Relaxed point defects in PdSi5S12K2 (C2/m)

Each is one defect in a periodic cell, named by the atoms that it adds and removes. Nearby atoms may have rearranged, and its site needn't be the most stable one. Unless it was free, the lattice is the bulk crystal's, which may come from another functional.

P in place of one S atom (K12PPd6S71Si30, charge -1), relaxed in r2SCAN:
120
Lattice="11.6296 0 0.6782 5.8148 10.233 0.3391 -0.5418 0 28.246" pbc="T T T"
Pd 5.788 3.448 0.352
Pd 5.831 10.146 0.384
Pd 11.637 6.831 0.681
S 2.095 0.069 1.18
S 7.859 3.458 1.49
S 13.699 6.808 1.834
S 4.726 3.427 2.487
K 4.948 6.848 2.494
S 10.561 6.819 2.81
K 10.781 10.225 2.813
Si 0.908 0.011 2.867
K 10.738 3.373 2.851
Si 6.681 3.427 3.188
S 16.392 10.208 3.208
Si 12.512 6.811 3.524
S 1.504 1.736 4.063
S 7.292 1.683 4.347
S 7.304 5.14 4.381
S 7.34 8.509 4.381
S 13.108 5.078 4.698
S 13.122 8.538 4.712
Si 6.137 1.712 6.126
Si 6.136 5.099 6.148
Si 6.158 8.537 6.138
S 4.798 3.404 6.232
S 4.822 6.826 6.238
Si 11.96 1.684 6.499
Si 11.954 5.119 6.474
Si 11.952 8.504 6.478
S 10.63 3.402 6.594
S 10.614 6.811 6.571
S 10.628 10.226 6.568
S 16.44 10.222 6.924
S 1.66 1.643 7.492
S 7.491 1.742 7.778
S 7.468 5.055 7.818
S 7.496 8.566 7.805
S 13.314 5.157 8.121
S 13.282 8.467 8.149
Si 7.056 0 8.905
Si 7.056 6.819 8.918
Si 12.884 3.417 9.252
S 5.245 0.016 10.026
S 5.243 6.833 10.035
S 2.666 3.424 10.164
S 11.072 3.437 10.371
S 8.463 0.004 10.5
S 8.462 6.813 10.515
Si 6.639 0.008 11.667
Si 6.635 6.825 11.677
Si 12.469 3.425 12.007
S 6.506 1.61 13.016
S 6.493 5.22 13.02
S 6.505 8.429 13.025
S 12.327 1.816 13.346
K 3.763 3.413 13.266
S 12.342 5.031 13.35
S 12.314 8.637 13.351
K 9.585 0.013 13.604
K 9.587 6.828 13.594
Pd 5.54 0.008 14.464
Pd 5.54 6.825 14.473
Pd 11.367 3.428 14.791
K 1.467 0.025 15.39
K 7.297 3.418 15.721
S 4.581 1.605 15.913
S 4.573 5.228 15.915
S 4.582 8.424 15.919
K 13.116 6.832 16.056
S 10.39 1.843 16.24
S 10.405 5.03 16.226
S 10.391 8.645 16.251
Si 4.44 0.009 17.275
Si 4.437 6.825 17.28
Si 10.257 3.445 17.606
S 2.615 0.012 18.429
S 8.434 3.461 18.747
S 5.833 0.009 18.907
S 5.827 6.823 18.911
S 14.24 6.824 19.104
S 11.651 3.449 19.23
Si 4.019 0.004 20.035
Si 4.01 6.829 20.04
Si 9.835 3.407 20.371
S 3.589 1.758 21.14
S 3.589 5.054 21.116
S 9.408 1.647 21.42
S 9.402 5.172 21.467
S 9.407 8.47 21.456
S 15.212 8.578 21.808
S 0.415 0.007 22.353
S 6.26 6.807 22.638
S 6.289 3.409 22.691
Si 4.955 1.718 22.782
Si 4.94 5.095 22.77
Si 4.931 8.54 22.805
S 12.018 3.388 23
S 12.092 6.815 23.031
S 12.085 10.226 22.958
Si 10.748 5.116 23.126
Si 10.762 8.507 23.11
Si 10.607 1.662 23.242
S 3.764 5.115 24.539
S 3.834 1.657 24.585
S 9.586 5.129 24.909
S 9.637 8.587 24.905
P 9.388 1.745 25.006
S 15.466 8.405 25.272
Si 4.386 3.42 25.74
K 6.532 0.062 26.02
Si 10.161 0.01 26.078
Si 10.22 6.843 26.071
K 6.295 6.883 26.176
K 12.08 3.298 26.435
S 6.324 3.467 26.492
S 6.316 10.187 26.514
S 12.165 6.821 26.811
S 3.196 3.417 27.439
S 9.044 6.867 27.783
S 14.884 9.921 28.196

P in place of one S atom (K12PPd6S71Si30, charge +1), loosely relaxed in r2SCAN:
120
Lattice="11.6296 0 0.6782 5.8148 10.233 0.3391 -0.5418 0 28.246" pbc="T T T"
Pd 5.85 3.638 0.455
Pd 11.479 7.027 0.708
S 7.905 9.958 1.335
S 7.907 3.573 1.577
S 13.519 7.406 1.778
S 4.811 3.56 2.585
S 10.476 7.099 2.833
K 4.615 0.185 2.865
K 4.563 6.771 2.856
S 16.415 10.214 2.949
K 10.641 3.219 2.97
Si 6.715 10.067 3.04
Si 6.765 3.448 3.31
Si 12.441 7.031 3.531
S 1.579 1.528 3.918
S 7.2 8.286 4.169
S 7.241 1.551 4.259
S 12.982 5.074 4.316
S 7.486 4.977 4.669
S 13.232 8.439 4.976
Si 6.163 8.377 6.03
Si 6.174 1.562 6.11
Si 11.98 5.007 6.216
S 4.829 6.68 6.241
S 4.83 3.244 6.267
S 10.691 3.265 6.347
Si 6.157 4.946 6.324
Si 12.018 1.536 6.378
S 10.601 6.651 6.48
Si 11.917 8.358 6.646
S 10.624 10.107 6.594
S 16.477 10.087 6.795
S 1.646 1.545 7.412
S 7.623 8.39 7.569
S 7.623 1.528 7.656
S 13.481 5.014 7.703
S 7.276 4.919 8.132
S 13.026 8.282 8.458
Si 7.029 6.872 8.944
Si 12.958 3.431 9.043
Si 12.803 10.22 9.328
S 2.742 3.535 9.935
S 5.223 7.166 10.023
S 5.182 0.251 10.075
S 11.149 3.616 10.129
S 8.435 7.001 10.524
S 8.391 0.062 10.577
Si 6.559 0.178 11.735
Si 6.599 7.076 11.682
Si 12.541 3.6 11.784
S 6.414 5.448 12.991
S 6.434 1.778 13.081
S 12.4 2.003 13.137
S 12.398 5.218 13.113
S 6.499 8.644 13.071
K 3.727 3.578 13.234
S 12.216 8.825 13.439
K 9.592 6.978 13.519
K 9.614 0.181 13.558
Pd 5.536 7.027 14.51
Pd 5.528 0.189 14.597
Pd 11.458 3.611 14.574
K 1.582 0.106 15.431
K 7.343 3.609 15.554
S 4.648 5.389 15.949
S 10.562 1.987 16.031
S 10.441 5.195 16.022
K 13.185 6.978 15.984
S 4.587 8.594 16.023
S 4.626 1.778 16.113
S 10.479 8.802 16.42
Si 4.467 6.959 17.329
Si 4.511 0.161 17.439
Si 10.353 3.592 17.358
S 8.52 3.436 18.516
S 2.676 0.05 18.613
S 11.736 3.689 19.004
S 5.828 7.031 19.011
S 5.885 0.179 19.119
S 14.259 6.778 19.155
Si 9.948 3.274 20.069
Si 4.02 6.707 20.07
Si 9.895 10.134 20.524
S 9.866 1.266 20.778
S 3.852 4.767 20.95
S 9.627 8.168 21.353
S 9.325 4.736 21.505
S 3.49 1.379 21.608
S 14.975 8.202 22.123
Si 10.913 1.455 22.624
S 12.283 3.117 22.581
S 6.297 9.914 22.556
Si 4.88 4.85 22.809
S 6.235 3.147 22.921
Si 4.853 8.372 22.916
Si 10.785 4.58 23.032
S 6.144 6.618 22.974
Si 4.933 1.432 23.154
Si 10.684 8.153 23.178
S 11.941 6.397 23.324
S 12 9.862 23.449
P 9.426 1.842 24.305
S 3.532 4.913 24.459
S 9.162 8.097 24.742
S 9.811 3.915 24.833
S 3.916 1.501 25.026
S 15.37 8.8 25.385
Si 10.292 0.465 25.917
Si 4.352 3.473 25.875
S 0.617 0.327 25.962
Si 10.035 7.144 26.389
S 6.313 3.706 26.543
K 5.885 7.045 26.541
K 6.396 0.271 26.736
S 12.013 7.046 26.802
K 12.151 3.567 26.926
S 3.236 3.672 27.617
S 9.245 0.917 27.664
S 8.862 6.453 27.87
Pd 11.184 0.236 28.772

P in place of one S atom (K12PPd6S71Si30, atomic moments summing to 0.5 μB), loosely relaxed in r2SCAN:
120
Lattice="11.6296 0 0.6782 5.8148 10.233 0.3391 -0.5418 0 28.246" pbc="T T T"
Pd 5.814 3.422 0.362
Pd 11.595 0.058 0.685
Pd 11.628 6.843 0.693
S 2.055 0.027 1.117
S 7.885 3.424 1.484
S 13.697 6.848 1.817
S 4.76 3.412 2.492
K 4.813 0 2.692
K 4.822 6.807 2.704
S 10.573 6.829 2.819
K 10.658 3.4 3.011
Si 6.718 3.409 3.194
Si 6.705 10.228 3.166
S 16.372 10.217 3.16
Si 12.529 6.828 3.527
S 1.507 1.718 4.011
S 7.325 8.495 4.332
S 7.323 1.67 4.351
S 7.338 5.127 4.378
S 13.137 5.086 4.68
S 13.147 8.543 4.715
Si 6.171 1.706 6.134
Si 6.169 5.089 6.15
Si 6.174 8.53 6.118
S 4.831 3.397 6.227
S 4.844 6.813 6.228
Si 11.98 1.678 6.468
Si 11.985 5.118 6.465
Si 11.981 8.501 6.489
S 10.655 3.401 6.562
S 10.643 6.807 6.56
S 10.655 10.223 6.577
S 16.458 10.217 6.894
S 1.687 1.64 7.45
S 7.526 1.738 7.78
S 7.49 5.052 7.823
S 7.529 8.561 7.763
S 13.337 5.149 8.112
S 13.307 8.461 8.157
Si 7.075 -0.001 8.91
Si 7.068 6.83 8.903
Si 12.892 3.401 9.231
S 5.254 0.022 10.009
S 5.246 6.858 9.999
S 2.657 3.397 10.155
S 11.072 3.416 10.331
S 8.468 0.002 10.514
S 8.456 6.838 10.511
Si 6.632 0.012 11.663
Si 6.618 6.843 11.658
Si 12.451 3.412 11.984
S 6.492 1.615 13.011
S 6.462 5.235 13
S 6.48 8.439 13.015
S 12.299 1.814 13.337
K 3.747 3.42 13.256
S 12.314 5.023 13.323
S 12.295 8.641 13.348
K 9.562 0.013 13.616
K 9.567 6.841 13.576
Pd 5.542 0.013 14.465
Pd 5.538 6.836 14.472
Pd 11.361 3.43 14.782
K 1.513 0.03 15.338
K 7.329 3.431 15.66
S 4.604 1.619 15.923
S 4.6 5.236 15.936
S 4.613 8.441 15.939
K 13.152 6.84 16.015
S 10.413 5.055 16.207
S 10.418 1.847 16.262
S 10.409 8.646 16.259
Si 4.457 0.015 17.269
Si 4.461 6.839 17.286
Si 10.274 3.477 17.58
S 2.624 0.014 18.424
S 8.441 3.49 18.731
S 5.838 0.014 18.921
S 5.835 6.843 18.944
S 14.253 6.838 19.112
S 11.661 3.54 19.223
Si 4.013 6.825 20.04
Si 9.844 3.438 20.325
Si 9.834 10.229 20.363
S 3.588 5.053 21.133
S 3.573 1.737 21.155
S 9.521 1.582 21.284
S 9.41 8.452 21.447
S 9.351 5.108 21.544
S 15.182 8.552 21.861
S 6.251 3.395 22.725
S 6.23 6.813 22.732
S 6.285 10.201 22.687
Si 4.914 1.703 22.81
Si 4.911 5.088 22.803
Si 4.917 8.546 22.82
S 12.066 3.368 23.048
Si 10.724 1.648 23.055
S 12.062 6.784 23.054
Si 10.726 8.482 23.122
S 12.05 10.208 23.058
Si 10.738 5.081 23.16
S 3.765 1.677 24.598
S 3.752 5.136 24.585
P 9.27 1.707 24.734
S 9.541 8.496 24.887
S 9.622 5.03 24.975
S 15.377 8.548 25.28
Si 4.377 3.414 25.769
Si 10.107 0.111 26.088
S 0.441 0.17 26.117
Si 10.191 6.813 26.108
K 6.262 6.893 26.249
K 6.214 0.004 26.279
S 6.328 3.436 26.482
K 12.196 3.502 26.548
S 12.146 6.868 26.81
S 3.21 3.4 27.48
S 8.974 0.033 27.828
S 9.016 6.829 27.81
